Relaxed structures: Pmc21 AlInN2(100) [wurtzite (11-20)] on P-3m1 Pr2O2Se(01-11)

3 cells of AlInN2(100) on 3 of Pr2O2Se(01-11), with [01-1] along [1-213]; the film is strained by +3.7% and −0.8% in the plane and −0.8% along its normal. The learned potential PET-MAD placed the film on the substrate, for up to three pairs of terminations. DFT then relaxed up to 6 Å on each side of the interface, with the rest of the substrate held and the rest of the film rigid, and the same atoms of each slab alone.

The interface (36 Al, 36 In, 72 N, 36 O, 36 Pr and 18 Se atoms), relaxed in r2SCAN+rVV10:
234
Lattice="-2.0142 7.8944 0 -12.0852 0 0 0 0 50.4" pbc="T T F"
O -12.088 3.285 6.83
O -8.06 3.285 6.83
O -4.031 3.285 6.83
Se -10.073 7.686 7.339
Se -6.045 7.686 7.339
Se -2.017 7.686 7.339
Pr -10.076 2.217 7.384
Pr -6.048 2.217 7.384
Pr -2.02 2.217 7.384
Pr -12.087 5.369 7.772
Pr -8.059 5.369 7.772
Pr -4.031 5.369 7.772
O -10.072 4.346 8.557
O -6.043 4.346 8.557
O -2.015 4.346 8.557
O -10.073 1.701 9.745
O -6.044 1.701 9.745
O -2.016 1.701 9.745
Pr -12.089 0.624 10.512
Pr -8.06 0.624 10.512
Pr -4.032 0.624 10.512
Se -12.087 6.188 10.693
Se -8.059 6.188 10.693
Se -4.03 6.188 10.693
Pr -10.072 3.835 10.87
Pr -6.043 3.835 10.87
Pr -2.015 3.835 10.87
O -12.085 2.76 11.629
O -8.057 2.76 11.629
O -4.028 2.76 11.629
O -12.085 0.138 12.93
O -8.057 0.138 12.93
O -4.028 0.138 12.93
Pr -12.085 6.967 13.702
Pr -8.057 6.967 13.702
Pr -4.028 6.967 13.702
Se -10.071 4.625 13.845
Se -6.043 4.625 13.845
Se -2.014 4.625 13.845
Pr -12.085 2.283 13.987
Pr -8.057 2.283 13.987
Pr -4.028 2.283 13.987
O -10.071 1.218 14.759
O -6.043 1.218 14.759
O -2.014 1.218 14.759
O -12.085 6.491 16.06
O -8.057 6.491 16.06
O -4.028 6.491 16.06
Pr -10.071 5.426 16.832
Pr -6.043 5.426 16.832
Pr -2.014 5.426 16.832
Se -12.085 3.083 16.974
Se -8.057 3.083 16.974
Se -4.028 3.083 16.974
Pr -10.071 0.741 17.117
Pr -6.043 0.741 17.117
Pr -2.014 0.741 17.117
O -10.071 7.571 17.888
O -6.043 7.571 17.888
O -2.014 7.571 17.888
O -6.028 4.946 19.184
O -1.987 4.926 19.173
O -10.091 4.965 19.174
Pr -12.071 3.876 19.955
Pr -8.077 3.932 19.974
Pr -4.016 3.877 19.998
Se -6.023 1.545 20.139
Se -2.019 1.477 20.118
Se -10.087 1.553 20.126
Pr -1.976 7.079 20.218
Pr -10.124 7.151 20.213
Pr -5.993 6.969 20.368
O -8.164 6.141 20.945
O -12.058 6.048 21.037
O -3.892 6.013 20.991
O -12.049 3.37 22.263
O -8.29 3.418 22.285
O -3.842 3.234 22.363
O -6.013 4.786 22.381
Pr -6.14 2.544 22.872
Pr -1.931 2.161 23.067
Pr -10.171 2.404 23.189
Pr -8.049 5.613 23.237
Se -8.069 0.272 23.401
Pr -3.979 5.375 23.362
Pr -12.027 5.574 23.401
Se -2.069 7.678 23.35
Se -5.998 7.763 23.747
O -1.637 4.263 24.21
O -10.027 4.593 24.295
N -10.815 1.597 25.548
N -6.707 4.092 25.472
N -1.823 1.72 25.599
Al -0.317 0.647 25.713
N -3.767 4.279 25.713
N -8.356 6.543 25.719
N -11.465 6.601 25.685
Al -9.324 0.523 25.795
Al -2.042 3.569 25.8
Al -9.92 5.585 25.819
Al -6.695 5.935 25.957
Al -5.195 3.314 26.124
In -6.477 0.228 27.14
In -3.154 0.895 27.073
In -11.248 2.943 27.177
In -8.009 3.406 27.154
N -2.414 7.358 27.238
N -8.388 1.258 27.268
N -5.103 1.939 27.328
In -3.791 5.703 27.299
In -12.678 6.104 27.291
N -1.086 4.016 27.352
N -9.838 4.538 27.386
N -5.732 6.659 27.355
N -6.743 4.108 28.821
Al -0.46 0.463 28.91
Al -9.317 0.763 28.905
N -2.058 1.496 28.87
N -11.034 1.587 28.869
Al -1.958 3.401 28.926
N -3.676 4.218 28.886
Al -9.854 5.675 28.927
Al -6.659 6.036 28.937
N -11.424 6.76 28.915
N -8.361 6.837 28.895
Al -5.162 3.041 28.95
In -6.515 0.32 30.53
In -3.252 0.834 30.53
N -8.458 1.321 30.53
N -5.119 2.003 30.529
In -11.214 2.951 30.53
In -7.952 3.466 30.53
N -1.073 3.952 30.53
N -9.819 4.634 30.529
In -3.829 5.582 30.53
In -12.652 6.097 30.53
N -5.772 6.583 30.53
N -2.434 7.266 30.529
Al -0.466 0.422 32.16
Al -9.335 0.767 32.16
N -2.039 1.495 32.16
N -11.053 1.566 32.16
Al -5.165 3.053 32.16
Al -1.949 3.399 32.16
N -6.739 4.127 32.16
N -3.667 4.197 32.16
Al -9.865 5.685 32.16
Al -6.649 6.03 32.16
N -11.439 6.758 32.16
N -8.367 6.829 32.16
In -6.515 0.32 33.79
In -3.252 0.834 33.79
N -8.458 1.321 33.79
N -5.119 2.003 33.789
In -11.214 2.951 33.79
In -7.952 3.466 33.79
N -1.073 3.952 33.79
N -9.819 4.634 33.789
In -3.829 5.582 33.79
In -12.652 6.097 33.79
N -5.772 6.583 33.79
N -2.434 7.266 33.789
Al -0.466 0.422 35.42
Al -9.335 0.767 35.42
N -2.039 1.495 35.42
N -11.053 1.566 35.42
Al -5.165 3.053 35.42
Al -1.949 3.399 35.42
N -6.739 4.127 35.42
N -3.667 4.197 35.42
Al -9.865 5.685 35.42
Al -6.649 6.03 35.42
N -11.439 6.758 35.42
N -8.367 6.829 35.42
N -5.119 2.003 37.05
N -9.819 4.634 37.05
N -2.434 7.266 37.05
In -6.515 0.32 37.05
In -3.252 0.834 37.05
N -8.458 1.321 37.05
In -11.214 2.951 37.05
In -7.952 3.466 37.05
N -1.073 3.952 37.05
In -3.829 5.582 37.05
In -12.652 6.097 37.05
N -5.772 6.583 37.05
Al -0.466 0.422 38.68
Al -9.335 0.767 38.68
N -2.039 1.495 38.68
N -11.053 1.566 38.68
Al -5.165 3.053 38.68
Al -1.949 3.399 38.68
N -6.739 4.127 38.68
N -3.667 4.197 38.68
Al -9.865 5.685 38.68
Al -6.649 6.03 38.68
N -11.439 6.758 38.68
N -8.367 6.829 38.68
In -6.523 0.32 40.296
In -3.248 0.829 40.302
N -8.47 1.324 40.299
N -5.119 1.996 40.291
In -11.223 2.952 40.296
In -7.948 3.46 40.302
N -1.085 3.955 40.299
N -9.819 4.627 40.291
In -3.838 5.583 40.296
In -12.648 6.091 40.302
N -5.784 6.587 40.299
N -2.433 7.258 40.291
Al -0.442 0.393 41.949
Al -5.142 3.025 41.949
Al -9.842 5.656 41.949
Al -9.324 0.767 41.956
N -2.003 1.488 41.97
N -11.045 1.558 41.971
Al -1.938 3.398 41.956
N -6.703 4.119 41.97
N -3.66 4.189 41.971
Al -6.638 6.03 41.956
N -11.403 6.751 41.97
N -8.359 6.821 41.971
In -6.554 0.459 43.434
In -3.353 0.759 43.44
In -11.254 3.091 43.434
In -8.053 3.39 43.44
In -3.868 5.722 43.434
In -12.753 6.022 43.44
N -8.416 1.336 43.488
N -5.065 1.915 43.462
N -1.031 3.967 43.488
N -9.764 4.546 43.462
N -5.731 6.599 43.488
N -2.379 7.178 43.462

The strained slab of Pmc21 AlInN2(100) [wurtzite (11-20)] alone (36 Al, 36 In and 72 N atoms), relaxed in r2SCAN+rVV10:
144
Lattice="-2.0142 7.8944 0 -12.0852 0 0 0 0 32" pbc="T T F"
N -1.966 1.427 7.085
N -10.963 1.494 7.06
N -6.666 4.059 7.085
N -3.578 4.126 7.06
N -11.365 6.69 7.085
N -8.277 6.757 7.06
Al -9.48 0.562 7.381
Al -0.405 0.614 7.372
Al -5.105 3.245 7.372
Al -2.095 3.194 7.381
Al -6.795 5.825 7.381
Al -9.805 5.877 7.372
In -6.47 0.299 8.615
In -3.237 0.75 8.631
In -11.17 2.93 8.615
In -7.937 3.381 8.631
In -3.785 5.562 8.615
In -12.637 6.013 8.631
N -5.084 1.949 8.738
N -9.784 4.58 8.738
N -2.398 7.212 8.738
N -8.42 1.274 8.751
N -1.035 3.905 8.75
N -5.734 6.537 8.75
N -2.034 1.44 10.327
N -11.033 1.548 10.319
N -6.734 4.072 10.327
N -3.647 4.18 10.319
N -11.434 6.703 10.327
N -8.347 6.811 10.319
Al -0.444 0.391 10.368
Al -9.327 0.718 10.371
Al -5.144 3.022 10.368
Al -1.942 3.349 10.371
Al -9.844 5.654 10.368
Al -6.641 5.981 10.371
In -6.507 0.28 11.968
In -3.244 0.794 11.968
N -8.45 1.28 11.968
N -5.111 1.963 11.967
In -11.206 2.911 11.968
In -7.944 3.426 11.968
N -1.064 3.912 11.968
N -9.811 4.594 11.967
In -3.821 5.543 11.968
In -12.644 6.057 11.968
N -5.764 6.543 11.968
N -2.426 7.226 11.967
Al -0.458 0.382 13.598
Al -9.327 0.727 13.598
N -11.045 1.526 13.598
N -2.031 1.455 13.598
Al -5.157 3.013 13.598
Al -1.941 3.359 13.598
N -6.731 4.087 13.598
N -3.659 4.157 13.598
Al -9.857 5.645 13.598
Al -6.641 5.99 13.598
N -11.431 6.718 13.598
N -8.359 6.789 13.598
In -6.507 0.28 15.228
In -3.244 0.794 15.228
N -8.45 1.28 15.228
N -5.111 1.963 15.228
In -11.206 2.911 15.228
In -7.944 3.426 15.228
N -1.064 3.912 15.228
N -9.811 4.594 15.228
In -3.821 5.543 15.228
In -12.644 6.057 15.228
N -5.764 6.543 15.228
N -2.426 7.226 15.228
Al -0.458 0.382 16.858
Al -9.327 0.727 16.858
N -11.045 1.526 16.858
N -2.031 1.455 16.858
Al -5.157 3.013 16.858
Al -1.941 3.359 16.858
N -6.731 4.087 16.858
N -3.659 4.157 16.858
Al -9.857 5.645 16.858
Al -6.641 5.99 16.858
N -11.431 6.718 16.858
N -8.359 6.789 16.858
In -6.507 0.28 18.489
In -3.244 0.794 18.488
N -8.45 1.28 18.489
N -5.111 1.963 18.488
In -11.206 2.911 18.489
In -7.944 3.426 18.488
N -1.064 3.912 18.489
N -9.811 4.594 18.488
In -3.821 5.543 18.489
In -12.644 6.057 18.488
N -5.764 6.543 18.489
N -2.426 7.226 18.488
Al -0.458 0.382 20.119
Al -9.327 0.727 20.119
N -11.045 1.526 20.119
N -2.031 1.455 20.119
Al -5.157 3.013 20.119
Al -1.941 3.359 20.119
N -6.731 4.087 20.119
N -3.659 4.157 20.119
Al -9.857 5.645 20.119
Al -6.641 5.99 20.119
N -11.431 6.718 20.119
N -8.359 6.789 20.119
In -6.515 0.28 21.734
In -3.24 0.788 21.74
N -8.462 1.284 21.737
N -5.111 1.956 21.729
In -11.215 2.912 21.734
In -7.94 3.42 21.74
N -1.076 3.915 21.737
N -9.811 4.587 21.729
In -3.83 5.543 21.734
In -12.64 6.051 21.74
N -5.776 6.547 21.737
N -2.425 7.218 21.729
Al -0.434 0.353 23.388
Al -9.316 0.727 23.394
N -1.995 1.448 23.408
N -11.037 1.518 23.41
Al -5.134 2.985 23.388
Al -1.93 3.358 23.394
N -6.695 4.079 23.408
N -3.652 4.149 23.41
Al -9.834 5.616 23.388
Al -6.63 5.99 23.394
N -11.395 6.711 23.408
N -8.351 6.781 23.41
In -6.546 0.419 24.872
In -3.345 0.719 24.879
N -8.408 1.296 24.927
N -5.057 1.875 24.9
In -11.245 3.051 24.872
In -8.045 3.35 24.879
N -1.023 3.927 24.927
N -9.756 4.506 24.9
In -3.86 5.682 24.872
In -12.745 5.982 24.879
N -5.723 6.559 24.927
N -2.371 7.138 24.9

The interface (36 Al, 36 In, 72 N, 36 O, 36 Pr and 18 Se atoms), relaxed in r2SCAN+rVV10:
234
Lattice="-2.0142 7.8944 0 -12.0852 0 0 0 0 50.4" pbc="T T F"
O -12.088 3.285 6.681
O -8.06 3.285 6.681
O -4.031 3.285 6.681
Pr -10.076 2.217 7.235
Pr -6.048 2.217 7.235
Pr -2.02 2.217 7.235
Se -10.073 7.686 7.19
Se -6.045 7.686 7.19
Se -2.017 7.686 7.19
Pr -12.087 5.369 7.623
Pr -8.059 5.369 7.623
Pr -4.031 5.369 7.623
O -10.072 4.346 8.408
O -6.043 4.346 8.408
O -2.015 4.346 8.408
O -10.073 1.701 9.596
O -6.044 1.701 9.596
O -2.016 1.701 9.596
Pr -12.089 0.624 10.363
Pr -8.06 0.624 10.363
Pr -4.032 0.624 10.363
Se -12.087 6.188 10.543
Se -8.059 6.188 10.543
Se -4.03 6.188 10.543
Pr -10.072 3.835 10.721
Pr -6.043 3.835 10.721
Pr -2.015 3.835 10.721
O -12.085 2.76 11.48
O -8.057 2.76 11.48
O -4.028 2.76 11.48
O -12.085 0.138 12.781
O -8.057 0.138 12.781
O -4.028 0.138 12.781
Pr -12.085 6.967 13.553
Pr -8.057 6.967 13.553
Pr -4.028 6.967 13.553
Se -10.071 4.625 13.695
Se -6.043 4.625 13.695
Se -2.014 4.625 13.695
Pr -12.085 2.283 13.838
Pr -8.057 2.283 13.838
Pr -4.028 2.283 13.838
O -10.071 1.218 14.61
O -6.043 1.218 14.61
O -2.014 1.218 14.61
O -12.085 6.491 15.911
O -8.057 6.491 15.911
O -4.028 6.491 15.911
Pr -10.071 5.426 16.682
Pr -6.043 5.426 16.682
Pr -2.014 5.426 16.682
Se -12.085 3.083 16.825
Se -8.057 3.083 16.825
Se -4.028 3.083 16.825
Pr -10.071 0.741 16.968
Pr -6.043 0.741 16.968
Pr -2.014 0.741 16.968
O -10.071 7.571 17.739
O -6.043 7.571 17.739
O -2.014 7.571 17.739
O -6.038 4.942 19.04
O -1.992 4.968 19.043
O -10.092 4.973 19.056
Pr -8.095 3.899 19.798
Pr -3.985 3.894 19.794
Se -6.021 1.554 19.901
Pr -12.082 3.912 19.866
Se -2.009 1.531 19.995
Se -10.098 1.573 19.99
Pr -10.089 7.125 20.118
Pr -6.022 7.063 20.09
Pr -2.01 7.122 20.094
O -4.017 6.037 20.864
O -12.095 6.099 20.915
O -8.046 6.051 20.865
O -3.91 3.315 22.091
O -8.08 3.385 22.135
O -12.063 3.482 22.205
Pr -6.024 2.181 22.718
Se -8.153 0.228 23.048
Pr -2.007 2.354 23.015
Pr -10.196 2.585 23.137
Se -0.061 0.081 23.179
Pr -7.889 5.404 23.212
Pr -3.952 5.477 23.253
Pr -12.061 5.785 23.324
Se -6.001 7.803 23.273
O -5.872 4.201 23.712
O -1.888 4.565 23.819
O -9.99 4.852 23.941
In -0.383 0.977 25.731
N -2.298 2.004 25.689
N -10.88 2.424 25.718
In -9.082 1.082 25.848
N -3.929 5.295 25.844
In -9.817 6.093 25.811
N -11.782 6.976 25.76
In -6.733 7.064 25.814
In -5.546 3.933 25.873
In -2.154 4.126 25.893
N -7.386 4.995 25.905
N -6.654 0.007 25.954
N -5.022 2.311 27.232
Al -3.258 1.519 27.275
Al -11.189 3.571 27.302
N -12.776 4.677 27.31
Al -12.683 6.594 27.341
N -2.312 7.445 27.313
Al -6.511 1.117 27.427
N -8.056 2.212 27.366
Al -8.084 4.132 27.427
Al -3.864 6.373 27.36
N -5.386 7.522 27.36
N -9.809 4.791 27.467
N -6.472 0.051 29.045
In -0.516 0.96 28.962
In -9.329 1.512 28.991
N -2.458 2.011 28.98
N -11.209 2.627 29.01
In -5.182 3.635 28.987
In -1.917 4.127 29.001
N -7.127 4.647 29.025
N -3.794 5.32 29.008
In -9.916 6.275 28.999
In -6.626 6.784 28.985
N -11.857 7.254 28.986
Al -6.526 1.102 30.62
Al -3.31 1.448 30.62
N -8.099 2.175 30.62
N -5.027 2.247 30.62
Al -11.226 3.734 30.62
Al -8.009 4.079 30.62
N -12.799 4.807 30.62
N -9.727 4.878 30.62
Al -3.84 6.365 30.62
Al -12.709 6.71 30.62
N -5.414 7.439 30.62
N -2.342 7.509 30.62
N -6.479 0.052 32.25
N -11.179 2.683 32.25
N -3.794 5.315 32.25
In -0.489 1 32.25
In -9.312 1.515 32.25
N -2.433 2.001 32.25
In -5.189 3.631 32.25
In -1.927 4.146 32.25
N -7.133 4.632 32.25
In -9.889 6.263 32.25
In -6.627 6.778 32.25
N -11.832 7.264 32.25
Al -6.526 1.102 33.88
Al -3.31 1.448 33.881
N -8.099 2.175 33.88
N -5.027 2.247 33.881
Al -11.226 3.734 33.88
Al -8.009 4.079 33.881
N -12.799 4.807 33.88
N -9.727 4.878 33.881
Al -3.84 6.365 33.88
Al -12.709 6.71 33.881
N -5.414 7.439 33.88
N -2.342 7.509 33.881
N -6.479 0.052 35.51
In -0.489 1 35.511
In -9.312 1.515 35.511
N -2.433 2.001 35.511
N -11.179 2.683 35.51
In -5.189 3.631 35.511
In -1.927 4.146 35.511
N -7.133 4.632 35.511
N -3.794 5.315 35.51
In -9.889 6.263 35.511
In -6.627 6.778 35.511
N -11.832 7.264 35.511
Al -6.526 1.102 37.141
Al -3.31 1.448 37.141
N -8.099 2.175 37.141
N -5.027 2.247 37.141
Al -11.226 3.734 37.141
Al -8.009 4.079 37.141
N -12.799 4.807 37.141
N -9.727 4.878 37.141
Al -3.84 6.365 37.141
Al -12.709 6.71 37.141
N -5.414 7.439 37.141
N -2.342 7.509 37.141
N -6.479 0.052 38.77
In -0.489 1 38.771
In -9.312 1.515 38.771
N -2.433 2.001 38.771
N -11.179 2.683 38.77
In -5.189 3.631 38.771
In -1.927 4.146 38.771
N -7.133 4.632 38.771
N -3.794 5.315 38.77
In -9.889 6.263 38.771
In -6.627 6.778 38.771
N -11.832 7.264 38.771
Al -6.512 1.11 40.366
Al -3.309 1.438 40.364
N -8.105 2.157 40.41
N -5.016 2.271 40.419
Al -11.212 3.741 40.366
Al -8.009 4.069 40.364
N -12.805 4.789 40.41
N -9.716 4.902 40.419
Al -3.827 6.373 40.366
Al -12.709 6.701 40.364
N -5.419 7.42 40.41
N -2.331 7.534 40.419
N -6.448 0.029 41.997
N -2.395 1.997 41.983
N -11.148 2.661 41.997
N -7.095 4.628 41.983
N -3.763 5.292 41.997
N -11.794 7.26 41.983
In -0.449 1.018 42.122
In -9.3 1.469 42.107
In -5.148 3.65 42.122
In -1.915 4.1 42.107
In -9.848 6.281 42.122
In -6.614 6.732 42.107
Al -3.453 1.28 43.344
Al -8.152 3.911 43.344
Al -12.852 6.543 43.344
Al -6.464 1.329 43.352
Al -11.164 3.961 43.352
Al -3.778 6.592 43.352
N -8.021 2.146 43.641
N -12.72 4.777 43.641
N -5.335 7.409 43.641
N -4.936 2.206 43.664
N -9.636 4.837 43.664
N -2.25 7.469 43.664

The strained slab of Pmc21 AlInN2(100) [wurtzite (11-20)] alone (36 Al, 36 In and 72 N atoms), relaxed in r2SCAN+rVV10:
144
Lattice="-2.0142 7.8944 0 -12.0852 0 0 0 0 32" pbc="T T F"
In -0.537 1.145 7.108
In -9.405 1.473 7.1
N -2.395 2.05 7.075
N -11.139 2.61 7.103
In -5.237 3.776 7.108
In -2.019 4.104 7.1
N -7.095 4.682 7.076
N -3.753 5.241 7.103
In -9.937 6.408 7.108
In -6.719 6.736 7.1
N -11.795 7.314 7.075
N -8.453 7.873 7.103
Al -6.508 1.092 8.609
Al -3.3 1.473 8.605
N -8.063 2.195 8.588
N -5.023 2.254 8.587
Al -11.208 3.724 8.609
Al -8 4.105 8.605
N -12.763 4.827 8.588
N -9.723 4.886 8.587
Al -3.822 6.355 8.609
Al -12.7 6.736 8.605
N -5.377 7.458 8.588
N -2.337 7.517 8.587
In -9.313 1.534 10.248
In -1.927 4.166 10.248
In -6.627 6.797 10.248
N -6.485 0.069 10.278
In -0.505 1.022 10.253
N -2.45 2.028 10.27
N -11.185 2.7 10.278
In -5.204 3.653 10.253
N -7.15 4.66 10.27
N -3.799 5.332 10.278
In -9.904 6.285 10.253
N -11.85 7.291 10.27
Al -6.531 1.126 11.882
Al -3.315 1.471 11.882
N -8.105 2.199 11.882
N -5.033 2.27 11.882
Al -11.231 3.757 11.882
Al -8.015 4.103 11.882
N -12.805 4.831 11.882
N -9.733 4.902 11.882
Al -3.846 6.389 11.882
Al -12.715 6.734 11.882
N -5.419 7.462 11.882
N -2.348 7.533 11.882
N -6.485 0.075 13.511
In -0.495 1.024 13.512
In -9.318 1.538 13.512
N -2.438 2.025 13.512
N -11.185 2.707 13.511
In -5.195 3.655 13.512
In -1.933 4.17 13.512
N -7.138 4.656 13.512
N -3.8 5.338 13.511
In -9.895 6.287 13.512
In -6.632 6.801 13.512
N -11.838 7.287 13.512
Al -6.531 1.126 15.142
Al -3.315 1.471 15.142
N -8.105 2.199 15.142
N -5.033 2.27 15.142
Al -11.231 3.757 15.142
Al -8.015 4.103 15.142
N -12.805 4.831 15.142
N -9.733 4.902 15.142
Al -3.846 6.389 15.142
Al -12.715 6.734 15.142
N -5.419 7.462 15.142
N -2.348 7.533 15.142
N -6.485 0.075 16.772
In -0.495 1.024 16.773
In -9.318 1.538 16.772
N -2.438 2.025 16.773
N -11.185 2.707 16.772
In -5.195 3.655 16.773
In -1.933 4.17 16.772
N -7.138 4.656 16.773
N -3.8 5.338 16.772
In -9.895 6.287 16.773
In -6.632 6.801 16.772
N -11.838 7.287 16.773
Al -6.531 1.126 18.402
Al -3.315 1.471 18.403
N -8.105 2.199 18.402
N -5.033 2.27 18.403
Al -11.231 3.757 18.402
Al -8.015 4.103 18.403
N -12.805 4.831 18.402
N -9.733 4.902 18.403
Al -3.846 6.389 18.402
Al -12.715 6.734 18.403
N -5.419 7.462 18.402
N -2.348 7.533 18.403
N -6.485 0.075 20.032
In -0.495 1.024 20.033
In -9.318 1.538 20.033
N -2.438 2.025 20.033
N -11.185 2.707 20.032
In -5.195 3.655 20.033
In -1.933 4.17 20.033
N -7.138 4.656 20.033
N -3.8 5.338 20.032
In -9.895 6.287 20.033
In -6.632 6.801 20.033
N -11.838 7.287 20.033
Al -6.518 1.133 21.628
Al -3.315 1.461 21.626
Al -11.218 3.765 21.628
Al -8.015 4.093 21.626
Al -3.833 6.396 21.628
Al -12.714 6.724 21.626
N -8.11 2.181 21.672
N -5.022 2.295 21.68
N -12.81 4.812 21.672
N -9.722 4.926 21.68
N -5.425 7.444 21.672
N -2.336 7.558 21.68
N -2.401 2.021 23.245
N -7.1 4.652 23.245
N -11.8 7.284 23.245
N -6.454 0.053 23.259
N -11.154 2.684 23.259
N -3.768 5.316 23.259
In -0.454 1.042 23.384
In -9.306 1.492 23.369
In -5.154 3.673 23.384
In -1.92 4.124 23.369
In -9.854 6.305 23.384
In -6.62 6.755 23.369
Al -3.458 1.303 24.605
Al -6.469 1.353 24.613
Al -8.158 3.935 24.605
Al -11.169 3.984 24.613
Al -12.858 6.566 24.605
Al -3.784 6.616 24.613
N -8.026 2.169 24.902
N -4.942 2.229 24.926
N -12.726 4.801 24.902
N -9.641 4.861 24.926
N -5.341 7.432 24.902
N -2.256 7.492 24.926
